Relaxed point defects in Cu2CdGeSe3S (Cm)

Each is one defect in a periodic cell, named by the atoms that it adds and removes. Nearby atoms may have rearranged, and its site needn't be the most stable one. Unless it was free, the lattice is the bulk crystal's, which may come from another functional.

Ni in place of one Cu atom (Cd6Cu11Ge6NiS6Se18, charge +1, atomic moments summing to 1.8 μB), loosely relaxed in r2SCAN:
48
Lattice="3.9728 -8.0741 -5.469 4.081 -8.0741 5.4612 -8.0538 -8.0741 0.0078" pbc="T T T"
S -0.197 -12.093 -4.241
S 3.789 -8.026 -4.21
Cd 1.971 -12.112 -2.856
Cd -2.044 -16.159 -2.843
Ge -1.967 -12.154 -2.814
Ge 1.98 -8.077 -2.778
Se -2.023 -18.318 -1.324
Se 1.997 -18.006 -1.318
Se 2.048 -14.275 -1.332
Se -2.008 -14.007 -1.306
Se 6.074 -13.992 -1.309
Se -2.03 -10.27 -1.339
Se -6.049 -9.95 -1.316
Se 1.993 -9.957 -1.31
Se 2 -6.206 -1.298
Se -2.048 -5.919 -1.317
Ni 0.056 -22.376 -0.06
Cu 4.012 -18.28 -0.019
Cu -0.016 -18.094 0.013
Cu 0.03 -14.272 -0.018
Cu -4.028 -14.014 0.009
Cu 4.057 -14.018 0.005
Cu -4.035 -10.196 -0.008
Cu 4.018 -10.217 -0.017
Cu -0.027 -9.974 0.009
Cu -0.037 -6.153 -0.003
Cu -4.055 -5.926 0.021
Cu 0.002 -1.855 0.022
Se 0.198 -20.254 1.127
Se -3.824 -16.153 1.143
Se 4.224 -16.155 1.149
Se 0.239 -12.123 1.136
Se -3.812 -8.068 1.148
S -0.147 -16.163 1.221
S -4.152 -12.098 1.211
S 3.889 -12.104 1.224
S -0.145 -8.059 1.221
Se 0.23 -4.022 1.159
Ge -1.946 -16.179 2.623
Cd 2.017 -16.16 2.618
Ge -5.921 -12.095 2.64
Ge 2.106 -12.122 2.647
Cd 6.037 -12.13 2.627
Cd -1.976 -12.042 2.564
Ge -1.927 -8.07 2.647
Cd 2.016 -8.112 2.604
Se -1.945 -14.232 4.088
Se 2.07 -10.255 4.156

Ni in place of one Cu atom (Cd6Cu11Ge6NiS6Se18, charge +3, atomic moments summing to 1.8 μB), relaxed in r2SCAN:
48
Lattice="3.9728 -8.0741 -5.469 4.081 -8.0741 5.4612 -8.0538 -8.0741 0.0078" pbc="T T T"
S 3.865 -7.995 -4.281
S -0.171 -12.094 -4.245
Cd 1.994 -12.115 -2.864
Cd -2.018 -16.162 -2.847
Ge -1.915 -12.132 -2.79
Ge 2.048 -8.055 -2.827
Se 5.965 -14.04 -1.374
Se -2.024 -18.337 -1.318
Se 1.989 -18.021 -1.302
Se 2.012 -14.273 -1.338
Se -2.013 -14.006 -1.301
Se -2.007 -10.251 -1.319
Se -6.047 -9.976 -1.31
Se 2.015 -9.94 -1.343
Se 2.011 -6.195 -1.317
Se -2.034 -5.927 -1.304
Ni -0.077 -22.248 -0.078
Cu 4.006 -18.277 -0.017
Cu -0.034 -18.074 0.015
Cu 0.009 -14.272 -0.01
Cu -4.03 -14.003 0.005
Cu 3.999 -14.023 0.018
Cu -4.035 -10.205 -0.01
Cu 4.004 -10.204 -0.017
Cu 0.006 -9.988 -0.003
Cu -0.02 -6.144 -0.002
Cu -4.041 -5.936 0.027
Cu -0.005 -1.847 -0.001
Se 4.24 -16.152 1.145
Se -3.818 -16.145 1.145
Se 0.233 -4.002 1.135
Se 0.246 -20.212 1.182
S -0.16 -16.152 1.247
S -4.15 -12.098 1.226
Se 0.221 -12.13 1.154
S 3.882 -12.094 1.212
Se -3.795 -8.079 1.152
S -0.148 -8.065 1.199
Cd 2.025 -16.159 2.622
Ge -5.937 -12.116 2.632
Cd -1.984 -12.096 2.616
Cd 6.038 -12.131 2.612
Cd 2.007 -8.162 2.565
Ge -1.909 -8.088 2.649
Ge -1.951 -16.182 2.657
Ge 2.111 -12.138 2.654
Se -1.973 -14.285 4.19
Se 2.066 -10.263 4.151

Ni in place of one Cu atom (Cd6Cu11Ge6NiS6Se18, atomic moments summing to 1 μB), relaxed in r2SCAN:
48
Lattice="3.9728 -8.0741 -5.469 4.081 -8.0741 5.4612 -8.0538 -8.0741 0.0078" pbc="T T T"
S 3.797 -8.058 -4.312
S -0.208 -12.11 -4.239
Cd -2.084 -16.165 -2.887
Cd 1.957 -12.126 -2.852
Ge -1.99 -12.134 -2.817
Ge 2.052 -8.089 -2.81
Se -2.023 -18.312 -1.337
Se 1.995 -18.029 -1.328
Se 2.056 -14.291 -1.324
Se -2.019 -14.011 -1.329
Se 6.11 -14.004 -1.286
Se -2.026 -10.264 -1.322
Se -6.059 -9.952 -1.301
Se 1.998 -9.971 -1.316
Se 2.006 -6.22 -1.311
Se -2.056 -5.929 -1.315
Ni 0.047 -22.318 0.037
Cu 4.007 -18.29 -0.014
Cu -0.014 -18.06 0.007
Cu 0.021 -14.263 -0.035
Cu -4.028 -14.027 0.012
Cu 4.078 -14.026 0.007
Cu -4.041 -10.205 -0.004
Cu 4.023 -10.225 -0.019
Cu -0.017 -9.984 0.011
Cu -0.031 -6.195 -0.019
Cu -4.094 -5.94 -0.009
Cu -0.027 -1.944 0.027
Se 0.221 -12.13 1.138
Se 0.185 -20.189 1.155
Se -3.813 -16.167 1.152
Se 4.244 -16.167 1.16
S -0.133 -16.147 1.216
S -4.162 -12.108 1.216
S 3.891 -12.115 1.227
Se -3.81 -8.07 1.152
S -0.129 -8.078 1.235
Se 0.226 -4.081 1.173
Ge -1.926 -16.17 2.641
Cd 2.028 -16.171 2.612
Cd -1.991 -12.104 2.592
Ge 2.098 -12.135 2.639
Cd 6.041 -12.123 2.641
Ge -1.922 -8.083 2.646
Cd 2.039 -8.094 2.629
Ge -5.926 -12.124 2.66
Se -2.016 -14.268 4.118
Se 2.057 -10.271 4.144

Ni in place of one Cu atom (Cd12Cu23Ge12NiS12Se36, charge -1), relaxed in r2SCAN:
96
Lattice="-12.1347 0 -5.4533 0.1081 -8.0741 10.9301 0.1081 8.0741 10.9301" pbc="T T T"
Cd -10.157 0.016 -2.86
Se -10.068 -2.158 -1.32
Se -10.057 2.175 -1.325
Cu -8.059 -1.898 0.006
Cu -8.055 1.903 0
Cu -12.076 2.139 0.004
Se -11.867 0.005 1.157
S -8.195 0.004 1.229
Se -3.809 0.009 1.152
S -0.132 0.091 1.155
Cd -6.021 -0.008 2.616
Ge -1.885 -0.018 2.623
Cd -10.058 4.051 2.643
Cd -10.067 -4.071 2.651
Ge -9.983 -0.007 2.65
Se -5.993 -2.173 4.142
Se -1.954 1.859 4.14
Se -5.984 2.169 4.143
Se -10.014 6.221 4.149
Se -10.088 -6.192 4.219
Se -10.018 -1.874 4.151
Se -1.961 -1.884 4.162
Se -10.012 1.869 4.151
Cu -8.038 -5.943 5.461
Cu -8.012 -2.14 5.473
Cu 0.051 -2.139 5.473
Cu -12.024 -1.937 5.503
Cu -3.986 -1.904 5.47
Cu -3.971 1.902 5.463
Cu -8.001 2.136 5.475
Cu -8.01 5.944 5.472
Se -11.83 -4.112 6.57
Se -3.788 -4.036 6.606
Se -7.788 -0.001 6.621
Se -3.757 4.039 6.618
Se -11.814 4.055 6.625
S -8.151 -4.039 6.699
S -0.09 -4.037 6.7
S -4.114 0.001 6.686
S -8.142 4.04 6.697
S -0.086 4.037 6.688
Ge -1.892 -4.082 8.121
Ge -9.965 -4.018 8.103
Cd -5.996 -4.045 8.082
Cd -10.008 -0.004 8.106
Ge -5.898 -0.003 8.106
Cd -1.949 -0.02 8.093
Ge -9.931 4.043 8.117
Cd -5.977 4.039 8.091
Ge -1.869 4.044 8.111
Se -5.917 -6.207 9.615
Se -9.948 -2.151 9.639
Se -1.894 -2.18 9.608
Se -5.921 -1.869 9.606
Se -5.925 1.867 9.607
Se -9.962 2.173 9.615
Se -1.898 2.165 9.601
Se -1.898 5.909 9.616
Se -5.93 6.21 9.605
Se -1.826 -5.923 9.677
Ni 0.106 -6.165 10.935
Cu -3.888 -5.928 10.92
Cu -3.914 -2.135 10.931
Cu -7.933 -1.904 10.943
Cu -7.949 1.909 10.932
Cu 0.105 1.904 10.941
Cu -3.916 2.135 10.935
Cu -3.922 5.949 10.937
Cu 0.101 6.215 10.953
Se -7.731 -4.038 12.088
Se -11.763 0.004 12.107
S -8.064 0.003 12.149
Se -3.703 0.002 12.087
Se -7.739 4.044 12.084
S -4.057 -4.035 12.154
S -0.033 -0.01 12.152
S -4.057 4.039 12.153
Cd -1.871 -4.057 13.539
Ge -5.84 -4.036 13.572
Ge -9.858 0.044 13.592
Cd -5.923 -0.004 13.558
Ge -1.816 -0.003 13.575
Ge -5.85 4.033 13.567
Cd -1.895 4.037 13.564
Se -5.873 -2.173 15.084
Se -1.846 -1.874 15.068
Se -1.852 1.864 15.077
Se -5.896 2.17 15.071
Cu 0.16 -2.128 16.405
Cu -3.862 -1.898 16.406
Cu -3.883 1.902 16.393
Cu 0.157 2.134 16.411
Se -7.69 0.007 17.549
S -4.007 0.004 17.626
Ge -5.801 0.007 19.033
Cd -1.839 0.03 19.045
